Relaxed structures: Fm-3m Pd(100) on Cmcm CsCuO(110)

15 cells of Pd(100) on 4 of CsCuO(110), with [053] along [1-14]; the film is strained by +1.4% and +0.9% in the plane and −1.8% along its normal. The learned potential PET-MAD placed the film on the substrate, for up to three pairs of terminations. DFT then relaxed up to 6 Å on each side of the interface, with the rest of the substrate held and the rest of the film rigid, and the same atoms of each slab alone.

The interface (Cs40Cu40O40Pd90), relaxed in r2SCAN+rVV10:
210
Lattice="9.8321 5.9262 0 -9.8321 5.9262 0 0 0 50.4" pbc="T T F"
Cs -3.685 3.441 7.006
Cs 1.231 3.441 7.006
Cs -3.685 9.367 7.006
Cs 1.231 9.367 7.006
O -6.156 5.013 8.006
O -1.24 5.013 8.006
O 3.676 5.013 8.006
O -1.24 10.939 8.006
Cu -0.011 0.279 8.606
Cu -7.38 6.211 8.605
Cu -4.927 6.205 8.606
Cu -2.464 6.211 8.605
Cu -0.01 6.205 8.606
Cu 2.452 6.211 8.605
Cu 4.906 6.205 8.606
Cu 7.368 6.211 8.605
O 1.218 1.478 9.219
O -3.698 7.404 9.219
O 1.218 7.404 9.219
O 6.134 7.404 9.219
Cs -1.233 3.069 10.286
Cs 3.683 3.069 10.286
Cs -1.233 8.995 10.286
Cs 3.683 8.995 10.286
Cs -8.603 6.312 12.142
Cs -3.687 6.312 12.142
Cs 1.229 6.312 12.142
Cs 6.145 6.312 12.142
O -1.229 2.047 13.118
O -6.145 7.973 13.118
O -1.229 7.973 13.118
O 3.687 7.973 13.118
Cu -4.916 3.206 13.8
Cu -2.458 3.206 13.8
Cu 0 3.206 13.8
Cu 2.458 3.206 13.8
Cu 4.916 3.206 13.8
Cu -2.458 9.132 13.8
Cu 0 9.132 13.8
Cu 2.458 9.132 13.8
O -3.687 4.365 14.481
O 1.229 4.365 14.481
O 6.145 4.365 14.481
O 1.229 10.291 14.481
Cs -6.145 6.025 15.457
Cs -1.229 6.025 15.457
Cs 3.687 6.025 15.457
Cs 8.603 6.025 15.457
Cs -3.687 3.268 17.32
Cs 1.229 3.268 17.32
Cs -3.687 9.195 17.32
Cs 1.229 9.195 17.32
O -6.145 4.929 18.296
O -1.229 4.929 18.296
O 3.687 4.929 18.296
O -1.229 10.855 18.296
Cu 0 0.162 18.978
Cu -7.374 6.088 18.978
Cu -4.916 6.088 18.978
Cu -2.458 6.088 18.978
Cu 0 6.088 18.978
Cu 2.458 6.088 18.978
Cu 4.916 6.088 18.978
Cu 7.374 6.088 18.978
O 1.229 1.321 19.659
O -3.687 7.247 19.659
O 1.229 7.247 19.659
O 6.145 7.247 19.659
Cs -1.229 2.981 20.635
Cs 3.687 2.981 20.635
Cs -1.229 8.908 20.635
Cs 3.687 8.908 20.635
Cs -8.603 6.151 22.498
Cs -3.687 6.151 22.498
Cs 1.229 6.151 22.498
Cs 6.145 6.151 22.498
O -1.229 1.885 23.474
O -6.145 7.811 23.474
O -1.229 7.811 23.474
O 3.687 7.811 23.474
Cu -4.916 3.044 24.156
Cu -2.458 3.044 24.156
Cu 0 3.044 24.156
Cu 2.458 3.044 24.156
Cu 4.916 3.044 24.156
Cu -2.458 8.97 24.156
Cu 0 8.97 24.156
Cu 2.458 8.97 24.156
O -3.687 4.203 24.837
O 1.229 4.203 24.837
O 6.145 4.203 24.837
O 1.229 10.129 24.837
Cs -6.145 5.864 25.813
Cs -1.229 5.864 25.813
Cs 3.687 5.864 25.813
Cs 8.603 5.864 25.813
Cs -3.693 3.237 27.731
Cs 1.221 3.24 27.731
Cs -3.698 9.157 27.741
Cs 1.218 9.159 27.729
O -6.15 4.86 28.691
O -1.236 4.863 28.697
O 3.679 4.858 28.7
O -1.24 10.781 28.693
Cu -0.01 0.109 29.303
Cu -7.386 6.035 29.298
Cu -4.921 6.037 29.311
Cu -2.468 6.037 29.315
Cu -0.003 6.04 29.307
Cu 2.45 6.038 29.311
Cu 4.91 6.038 29.307
Cu 7.362 6.035 29.302
O 1.218 1.289 29.857
O -3.696 7.215 29.878
O 1.224 7.221 29.866
O 6.138 7.218 29.861
Cs -1.24 2.906 31.042
Cs 3.644 2.874 31.041
Cs -1.211 8.814 31.042
Cs 3.691 8.848 31.042
Pd 2.098 1.797 33.936
Pd -3.787 3.784 33.93
Pd 0.16 3.791 33.948
Pd -5.758 5.752 33.906
Pd -1.818 5.752 33.907
Pd 2.116 5.754 33.914
Pd 6.043 5.756 33.917
Pd -3.787 7.727 33.916
Pd 0.158 7.723 33.942
Pd 2.097 9.715 33.943
Pd 0.139 11.679 33.914
Pd -1.833 1.791 33.965
Pd 4.088 3.798 33.972
Pd 4.085 7.716 33.968
Pd -1.836 9.723 33.968
Pd 0.145 1.801 35.84
Pd -5.755 3.791 35.832
Pd -1.821 3.79 35.833
Pd 2.112 3.783 35.842
Pd 6.044 3.779 35.847
Pd -7.724 5.757 35.831
Pd -3.788 5.757 35.82
Pd 0.148 5.757 35.835
Pd 8.008 5.757 35.85
Pd -5.754 7.72 35.83
Pd -1.823 7.721 35.831
Pd 2.111 7.728 35.842
Pd 6.044 7.731 35.848
Pd 0.144 9.71 35.84
Pd 4.08 5.757 35.852
Pd -1.82 1.812 37.735
Pd 2.113 1.804 37.732
Pd -3.788 3.786 37.732
Pd 0.144 3.78 37.734
Pd 4.077 3.774 37.735
Pd -5.755 5.756 37.733
Pd -1.822 5.756 37.734
Pd 2.112 5.756 37.739
Pd 6.044 5.756 37.742
Pd -3.788 7.726 37.731
Pd 0.143 7.732 37.733
Pd 4.077 7.738 37.735
Pd -1.821 9.701 37.735
Pd 2.112 9.708 37.733
Pd 0.144 11.682 37.738
Pd 0.145 1.805 39.629
Pd -5.755 3.781 39.629
Pd -1.822 3.781 39.629
Pd 2.111 3.781 39.629
Pd 6.044 3.781 39.629
Pd -7.721 5.756 39.629
Pd -3.788 5.756 39.629
Pd 0.145 5.756 39.629
Pd 4.078 5.756 39.629
Pd 8.01 5.756 39.629
Pd -5.755 7.731 39.629
Pd -1.822 7.731 39.629
Pd 2.111 7.731 39.629
Pd 6.044 7.731 39.629
Pd 0.145 9.707 39.629
Pd -1.822 1.805 41.523
Pd 2.111 1.805 41.523
Pd -3.788 3.78 41.523
Pd 0.145 3.78 41.523
Pd 4.078 3.78 41.523
Pd -5.755 5.756 41.523
Pd -1.822 5.756 41.523
Pd 2.111 5.756 41.523
Pd 6.044 5.756 41.523
Pd -3.788 7.731 41.523
Pd 0.145 7.731 41.523
Pd 4.078 7.731 41.523
Pd -1.822 9.707 41.523
Pd 2.111 9.707 41.523
Pd 0.145 11.682 41.523
Pd 0.144 1.805 43.406
Pd -5.755 3.78 43.406
Pd -1.822 3.78 43.406
Pd 2.111 3.78 43.406
Pd 6.044 3.78 43.406
Pd -7.721 5.755 43.406
Pd -3.788 5.755 43.406
Pd 0.144 5.755 43.406
Pd 4.077 5.755 43.406
Pd 8.01 5.755 43.406
Pd -5.755 7.731 43.406
Pd -1.822 7.731 43.406
Pd 2.111 7.731 43.406
Pd 6.044 7.731 43.406
Pd 0.144 9.706 43.406

The strained slab of Fm-3m Pd(100) alone (Pd90), relaxed in r2SCAN+rVV10:
90
Lattice="9.8321 5.9262 0 -9.8321 5.9262 0 0 0 23.04" pbc="T T F"
Pd -1.823 1.805 6.796
Pd 2.112 1.806 6.796
Pd -3.787 3.781 6.796
Pd 0.145 3.779 6.796
Pd 4.078 3.781 6.796
Pd -5.756 5.754 6.796
Pd -1.823 5.755 6.797
Pd 2.109 5.758 6.796
Pd 6.047 5.754 6.795
Pd -3.788 7.731 6.796
Pd 0.139 7.731 6.796
Pd 4.078 7.731 6.797
Pd -1.818 9.704 6.795
Pd 2.109 9.704 6.796
Pd 0.145 11.682 6.796
Pd 0.144 1.805 8.68
Pd -5.757 3.779 8.68
Pd -1.823 3.78 8.681
Pd 2.11 3.781 8.679
Pd 6.045 3.78 8.679
Pd -7.723 5.755 8.679
Pd -3.79 5.754 8.68
Pd 0.143 5.755 8.68
Pd 4.077 5.756 8.678
Pd 8.01 5.755 8.68
Pd -5.756 7.731 8.679
Pd -1.824 7.729 8.682
Pd 2.108 7.731 8.68
Pd 6.043 7.731 8.68
Pd 0.143 9.706 8.681
Pd -1.824 1.803 10.574
Pd 2.11 1.804 10.573
Pd -3.791 3.779 10.575
Pd 0.143 3.779 10.574
Pd 4.076 3.779 10.574
Pd -5.757 5.754 10.573
Pd -1.824 5.754 10.575
Pd 2.11 5.754 10.574
Pd 6.042 5.753 10.574
Pd -3.791 7.729 10.574
Pd 0.142 7.729 10.574
Pd 4.075 7.729 10.574
Pd -1.824 9.706 10.575
Pd 2.108 9.705 10.574
Pd 0.143 11.681 10.573
Pd 0.143 1.803 12.468
Pd -5.756 3.778 12.468
Pd -1.823 3.778 12.468
Pd 2.11 3.778 12.468
Pd 6.042 3.778 12.468
Pd -7.723 5.753 12.468
Pd -3.79 5.753 12.468
Pd 0.143 5.753 12.468
Pd 4.076 5.753 12.468
Pd 8.009 5.754 12.468
Pd -5.756 7.729 12.468
Pd -1.823 7.729 12.468
Pd 2.11 7.729 12.468
Pd 6.042 7.729 12.468
Pd 0.143 9.704 12.468
Pd -1.823 1.802 14.362
Pd 2.11 1.802 14.362
Pd -3.79 3.778 14.362
Pd 0.143 3.778 14.362
Pd 4.076 3.778 14.362
Pd -5.756 5.753 14.362
Pd -1.823 5.753 14.362
Pd 2.11 5.753 14.362
Pd 6.042 5.753 14.362
Pd -3.79 7.729 14.362
Pd 0.143 7.729 14.362
Pd 4.076 7.729 14.362
Pd -1.823 9.704 14.362
Pd 2.109 9.704 14.362
Pd 0.143 11.679 14.362
Pd 0.143 1.802 16.245
Pd -5.756 3.777 16.245
Pd -1.824 3.777 16.245
Pd 2.109 3.777 16.245
Pd 6.042 3.777 16.245
Pd -7.723 5.753 16.245
Pd -3.79 5.753 16.245
Pd 0.143 5.753 16.245
Pd 4.076 5.753 16.245
Pd 8.009 5.753 16.245
Pd -5.756 7.728 16.245
Pd -1.824 7.728 16.245
Pd 2.109 7.728 16.245
Pd 6.042 7.728 16.245
Pd 0.143 9.704 16.245
